Relaxed surfaces of Mg3Al2Si3O12 (Ia-3d)

Miller indices refer to the conventional cell with roughly a = 11.4 Å. A slab's termination, or an adsorbate's site, needn't be the most stable one. Unless it was free, the lattice is the bulk crystal's, which may come from another functional.

A (100) slab (16 Al, 24 Mg, 96 O and 24 Si atoms), relaxed in r2SCAN with the first 68 atoms held:
160
Lattice="11.4485 0 0 0 11.4485 0 0 0 25.7685" pbc="T T F"
O 9.694 0.377 10.873
O 1.755 5.347 10.873
O 7.479 6.102 10.873
O 3.97 11.071 10.873
O 0.58 1.755 11.076
O 10.869 3.97 11.076
O 5.145 7.479 11.076
O 6.304 9.694 11.076
Al 0 0 11.453
Al 5.724 0 11.453
Mg 2.862 1.431 11.453
Si 8.586 1.431 11.453
Si 2.862 4.293 11.453
Mg 8.586 4.293 11.453
Al 0 5.724 11.453
Al 5.724 5.724 11.453
Mg 2.862 7.155 11.453
Si 8.586 7.155 11.453
Si 2.862 10.017 11.453
Mg 8.586 10.017 11.453
O 5.145 1.755 11.831
O 6.304 3.97 11.831
O 0.58 7.479 11.831
O 10.869 9.694 11.831
O 7.479 0.377 12.033
O 3.97 5.347 12.033
O 9.694 6.102 12.033
O 1.755 11.071 12.033
O 9.166 2.485 12.561
O 2.282 3.239 12.561
O 8.007 8.209 12.561
O 3.442 8.964 12.561
Mg 0 2.862 12.884
Si 5.724 2.862 12.884
Si 0 8.586 12.884
Mg 5.724 8.586 12.884
O 11.071 0.58 13.208
O 0.377 5.145 13.208
O 6.102 6.304 13.208
O 5.347 10.869 13.208
O 3.239 1.107 13.736
O 8.209 4.617 13.736
O 2.485 6.832 13.736
O 8.964 10.341 13.736
O 6.832 2.282 13.938
O 4.617 3.442 13.938
O 10.341 8.007 13.938
O 1.107 9.166 13.938
Mg 1.431 0 14.315
Si 4.293 0 14.315
Mg 7.155 0 14.315
Si 10.017 0 14.315
Al 2.862 2.862 14.315
Al 8.586 2.862 14.315
Si 1.431 5.724 14.315
Mg 4.293 5.724 14.315
Si 7.155 5.724 14.315
Mg 10.017 5.724 14.315
Al 2.862 8.586 14.315
Al 8.586 8.586 14.315
O 1.107 2.282 14.693
O 10.341 3.442 14.693
O 4.617 8.007 14.693
O 6.832 9.166 14.693
O 8.964 1.107 14.895
O 2.485 4.617 14.895
O 8.209 6.832 14.895
O 3.239 10.341 14.895
Si 0 8.586 7.036
O 0.44 0.859 7.419
Mg 0 2.862 7.411
O 11.009 4.866 7.419
O 5.341 6.135 7.35
O 6.108 11.037 7.35
O 8.308 1.176 8.042
O 3.14 4.548 8.042
O 8.94 6.762 7.989
O 1.18 8.128 8.046
O 10.268 9.044 8.046
O 2.509 10.411 7.989
O 4.492 2.057 8.305
O 6.956 3.668 8.305
Si 7.179 0.022 8.435
Si 4.269 5.702 8.435
Si 1.42 0.089 8.475
Si 10.028 5.636 8.475
Mg 6.976 5.773 8.479
Mg 4.472 11.399 8.479
Mg 10.004 0.179 8.713
Mg 1.444 5.545 8.713
Al 8.586 8.464 8.689
Al 2.862 8.708 8.689
Al 8.453 2.849 8.753
Al 2.996 2.876 8.753
O 3.178 6.878 8.921
O 8.271 10.294 8.921
O 10.305 2.331 8.986
O 1.143 3.393 8.986
O 6.89 7.969 9.028
O 4.558 9.204 9.028
O 2.403 1.177 9.2
O 9.045 4.547 9.2
O 11.121 6.271 9.584
O 0.327 10.902 9.584
O 6.23 0.533 9.698
O 5.219 5.191 9.698
Mg 5.724 2.862 9.759
Si 0 2.862 10.048
Mg 0 8.586 10.018
Si 5.724 8.586 9.974
O 7.98 2.497 10.421
O 3.469 3.227 10.421
O 9.239 8.214 10.372
O 2.21 8.959 10.372
O 5.359 0.652 15.334
O 6.09 5.072 15.334
O 0.325 6.16 15.436
O 11.123 11.013 15.436
Mg 5.724 2.862 15.706
Si 5.724 8.586 15.7
Si 0 2.862 15.821
O 2.358 8.138 16.159
O 9.09 9.034 16.159
Mg 0 8.586 16.314
O 3.419 2.524 16.359
O 8.03 3.201 16.359
O 3.996 6.043 16.672
O 7.452 11.129 16.672
O 10.763 1.746 16.775
O 0.685 3.978 16.775
O 6.202 7.454 16.763
O 5.247 9.719 16.763
Mg 8.784 1.328 16.915
Mg 2.665 4.396 16.915
Al 5.659 0.027 16.96
Al 5.79 5.697 16.96
Al 0.049 0.11 17.247
Al 11.399 5.614 17.247
Mg 8.591 7.293 17.241
Mg 2.858 9.88 17.241
Si 2.919 7.124 17.332
Si 8.53 10.048 17.332
O 10.525 7.127 17.404
O 0.924 10.046 17.404
O 6.177 1.628 17.495
O 5.271 4.096 17.495
O 3.977 0.103 17.65
Si 3.201 1.55 17.728
Si 8.248 4.174 17.728
O 7.471 5.621 17.65
O 1.753 6.075 17.817
O 9.695 11.098 17.817
O 1.646 1.189 17.857
O 9.803 4.535 17.857
O 3.74 8.113 18.347
Mg 5.724 8.586 18.343
O 7.709 9.06 18.347
Si 5.724 2.862 18.419
O 4.186 2.363 18.915
O 7.263 3.361 18.915

A (110) slab (16 Al, 24 Mg, 96 O and 24 Si atoms), relaxed in r2SCAN with the first 72 atoms held:
160
Lattice="9.9147 0 0 -3.3049 9.3477 0 0 0 30.5106" pbc="T T F"
O 7.506 3.852 11.884
O 4.061 5.495 11.884
O 5.044 2.982 12.039
O 6.523 6.366 12.039
Mg 9.088 0.584 12.22
O 0.087 2.734 12.182
Si -0.826 4.09 12.22
Si 2.479 5.258 12.22
O 1.566 6.614 12.182
Mg 2.479 8.763 12.22
O 7.07 1.301 12.715
O 4.497 8.046 12.715
O 2.549 2.165 12.858
O -0.896 7.182 12.858
Mg 2.479 0 13.231
Si 4.131 2.337 13.231
Mg 5.784 4.674 13.231
Si -2.479 7.011 13.231
O 4.497 0.788 13.605
O -2.844 8.56 13.605
O -0.523 4.585 13.748
O 2.175 4.763 13.748
Si 7.436 1.753 14.243
Mg 0.826 2.921 14.243
Mg 0.826 6.427 14.243
Si 4.131 7.595 14.243
O 9.018 1.344 14.281
O 2.549 8.004 14.281
O 4.435 3.413 14.424
O 7.132 5.935 14.424
O 7.132 3.324 14.579
O 4.435 6.024 14.579
O 1.566 1.042 15.112
O 0.087 8.306 15.112
Al 0 0 15.255
Al 4.957 0 15.255
Al -1.652 4.674 15.255
Al 3.305 4.674 15.255
O 6.523 1.042 15.398
O 5.044 8.306 15.398
O 2.175 3.324 15.932
O -0.523 6.024 15.932
O -0.523 3.413 16.086
O 2.175 5.935 16.086
O 4.061 1.344 16.229
O -2.409 8.004 16.229
Si 2.479 1.753 16.267
Mg 5.784 2.921 16.267
Mg 5.784 6.427 16.267
Si -0.826 7.595 16.267
O 4.435 4.585 16.763
O 7.132 4.763 16.763
O 9.454 0.788 16.906
O 2.113 8.56 16.906
Mg 7.436 0 17.279
Si -0.826 2.337 17.279
Mg 0.826 4.674 17.279
Si 2.479 7.011 17.279
O 7.506 2.165 17.652
O 4.061 7.182 17.652
O 2.113 1.301 17.795
O -0.461 8.046 17.795
Mg 4.131 0.584 18.291
O 5.044 2.734 18.329
Si 4.131 4.09 18.291
Si 7.436 5.258 18.291
O 6.523 6.614 18.329
Mg -2.479 8.763 18.291
O 0.087 2.982 18.472
O 1.566 6.366 18.472
O 2.549 3.852 18.626
O -0.896 5.495 18.626
O -0.299 6.261 7.095
O 1.097 3.978 7.236
O 5.938 7.475 7.193
O 5.837 4.847 7.35
O 5.848 2.199 7.43
Mg 1.76 5.772 7.415
Al -0.487 4.615 7.458
O 8.899 1.716 7.734
Mg 5.867 9.208 7.884
O 3.648 6.313 8.003
Si 5.35 6.266 7.984
O 3.473 8.819 8.118
Si 5.377 3.529 8.182
Mg 2.071 2.67 8.338
Mg -0.473 7.842 8.254
Al 5.768 0.808 8.385
O 3.78 3.612 8.427
O 4.031 0.218 8.553
O -2.11 9.226 8.627
O -1.424 4.054 8.792
O 1.427 7.062 8.904
Si 2.976 7.51 8.967
Si 8.994 2.473 9.131
O 0.632 2.513 9.638
O 5.669 6.17 9.593
O 5.978 3.57 9.735
Si 4.009 0.623 10.149
O -1.385 7.396 10.134
O 5.619 1.018 10.248
Mg 7.412 5.238 10.242
Si -2.367 8.764 10.163
O 8.104 1.825 10.31
O 3.108 1.932 10.268
Mg 4.052 3.88 10.464
O 3.454 7.661 10.471
O 5.98 8.556 10.526
Al 6.62 2.399 11.139
O 2.149 4.137 11.108
O -0.49 5.224 11.115
Al 1.576 2.356 11.215
Al 5.025 7.066 11.162
O 0.575 8.779 11.244
Al -0.012 6.95 11.292
O 1.31 0.462 11.382
O 6.268 0.462 19.129
Al 4.945 6.95 19.219
Al 6.534 2.356 19.295
Al 0.067 7.066 19.349
O 5.532 8.779 19.266
Al 1.663 2.399 19.371
O 7.106 4.137 19.403
O 4.467 5.224 19.395
Mg -0.906 3.88 20.047
O -1.503 7.661 20.039
O 1.023 8.556 19.985
O 3.147 1.825 20.201
O 8.065 1.932 20.242
O 0.662 1.018 20.263
Mg 2.455 5.238 20.268
Si 2.59 8.764 20.348
Si 8.966 0.623 20.362
O 3.572 7.396 20.376
O 1.021 3.57 20.775
O 5.59 2.513 20.873
O 0.711 6.17 20.918
Si 4.037 2.473 21.38
Si -1.981 7.51 21.543
O 6.384 7.062 21.606
O 3.534 4.054 21.719
O 2.847 9.226 21.884
O 8.989 0.218 21.958
Al 0.81 0.808 22.126
O -1.177 3.612 22.083
Mg 7.028 2.67 22.172
Si 0.42 3.529 22.329
Mg 4.484 7.842 22.257
O -1.484 8.819 22.393
O -1.31 6.313 22.508
Si 0.392 6.266 22.526
Mg 0.91 9.208 22.627
O 3.942 1.716 22.776
O 0.89 2.199 23.08
Al 4.47 4.615 23.052
Mg 6.718 5.772 23.095
O 0.88 4.847 23.161
O 6.055 3.978 23.275
O 0.981 7.475 23.318
O 4.658 6.261 23.416

A (100) slab (16 Al, 24 Mg, 96 O and 24 Si atoms), relaxed in r2SCAN with the first 76 atoms held:
160
Lattice="11.4485 0 0 0 11.4485 0 0 0 27.8759" pbc="T T F"
O 8.007 2.485 11.399
O 3.442 3.239 11.399
O 9.166 8.209 11.399
O 2.282 8.964 11.399
O 9.694 0.377 11.927
O 1.755 5.347 11.927
O 7.479 6.102 11.927
O 3.97 11.071 11.927
O 0.58 1.755 12.13
O 10.869 3.97 12.13
O 5.145 7.479 12.13
O 6.304 9.694 12.13
Al 0 0 12.507
Al 5.724 0 12.507
Mg 2.862 1.431 12.507
Si 8.586 1.431 12.507
Si 2.862 4.293 12.507
Mg 8.586 4.293 12.507
Al 0 5.724 12.507
Al 5.724 5.724 12.507
Mg 2.862 7.155 12.507
Si 8.586 7.155 12.507
Si 2.862 10.017 12.507
Mg 8.586 10.017 12.507
O 5.145 1.755 12.884
O 6.304 3.97 12.884
O 0.58 7.479 12.884
O 10.869 9.694 12.884
O 7.479 0.377 13.087
O 3.97 5.347 13.087
O 9.694 6.102 13.087
O 1.755 11.071 13.087
O 9.166 2.485 13.614
O 2.282 3.239 13.614
O 8.007 8.209 13.614
O 3.442 8.964 13.614
Mg 0 2.862 13.938
Si 5.724 2.862 13.938
Si 0 8.586 13.938
Mg 5.724 8.586 13.938
O 11.071 0.58 14.262
O 0.377 5.145 14.262
O 6.102 6.304 14.262
O 5.347 10.869 14.262
O 3.239 1.107 14.789
O 8.209 4.617 14.789
O 2.485 6.832 14.789
O 8.964 10.341 14.789
O 6.832 2.282 14.992
O 4.617 3.442 14.992
O 10.341 8.007 14.992
O 1.107 9.166 14.992
Mg 1.431 0 15.369
Si 4.293 0 15.369
Mg 7.155 0 15.369
Si 10.017 0 15.369
Al 2.862 2.862 15.369
Al 8.586 2.862 15.369
Si 1.431 5.724 15.369
Mg 4.293 5.724 15.369
Si 7.155 5.724 15.369
Mg 10.017 5.724 15.369
Al 2.862 8.586 15.369
Al 8.586 8.586 15.369
O 1.107 2.282 15.746
O 10.341 3.442 15.746
O 4.617 8.007 15.746
O 6.832 9.166 15.746
O 8.964 1.107 15.949
O 2.485 4.617 15.949
O 8.209 6.832 15.949
O 3.239 10.341 15.949
O 5.347 0.58 16.476
O 6.102 5.145 16.476
O 0.377 6.304 16.476
O 11.071 10.869 16.476
O 10.941 7.166 7.699
O 0.508 10.007 7.699
Si 0 8.586 8.273
O 5.252 6.616 8.438
Mg 5.724 8.586 8.434
O 6.197 10.556 8.438
O 0.571 0.953 8.731
O 10.877 4.772 8.731
O 8.243 1.025 8.99
O 3.205 4.699 8.99
Si 10.342 6.217 8.991
Si 1.106 10.955 8.991
O 8.772 6.715 9.124
O 2.677 10.458 9.124
O 1.254 8.159 9.209
O 10.194 9.014 9.209
O 4.14 1.879 9.412
O 7.309 3.845 9.412
Si 4.259 5.865 9.493
Si 7.189 11.308 9.493
Mg 7.033 5.761 9.574
Mg 4.415 11.412 9.574
Mg 10.195 0.366 9.692
Al 8.497 2.652 9.675
Al 2.952 3.072 9.675
Mg 1.253 5.358 9.692
Al 8.62 8.48 9.779
Al 2.829 8.693 9.779
O 6.843 8.043 10.018
O 4.606 9.13 10.018
O 10.202 2.373 10.108
O 1.246 3.351 10.108
O 3.217 6.93 10.145
O 8.232 10.243 10.145
O 11.122 6.517 10.519
O 0.326 10.656 10.519
O 6.163 0.498 10.634
O 5.286 5.227 10.634
Mg 5.724 2.862 10.7
Si 0 2.862 11.003
Mg 0 8.586 11.031
Si 5.724 8.586 11.097
Mg 0 8.586 16.657
Si 0 2.862 16.788
Si 5.724 8.586 16.839
Mg 5.724 2.862 16.874
O 2.169 8.198 17.173
O 9.279 8.975 17.173
O 3.286 2.351 17.341
O 8.162 3.374 17.341
O 6.273 7.416 17.786
O 5.175 9.757 17.786
O 10.921 1.752 17.858
O 0.527 3.972 17.858
O 1.646 0.046 18.014
O 9.803 5.678 18.014
Al 11.332 0.081 18.082
Al 0.117 5.643 18.082
Al 5.67 0.001 18.182
Al 5.779 5.723 18.182
O 3.85 6.081 18.234
O 7.599 11.092 18.234
Mg 8.262 7.271 18.309
Mg 3.186 9.902 18.309
Si 2.741 1.275 18.513
O 6.097 1.689 18.546
O 5.351 4.035 18.546
Si 8.707 4.449 18.513
Si 2.676 7.249 18.552
Si 8.772 9.923 18.552
O 3.946 0.232 18.882
Mg 8.097 1.85 18.945
Mg 3.352 3.874 18.945
O 7.503 5.492 18.882
O 1.34 6.382 19.011
O 10.108 10.791 19.011
O 1.834 2.219 19.477
Mg 0 2.862 19.484
O 9.614 3.505 19.477
O 3.107 8.41 19.521
O 8.342 8.763 19.521
Si 5.724 2.862 19.736
O 4.279 2.817 20.369
O 7.17 2.908 20.369
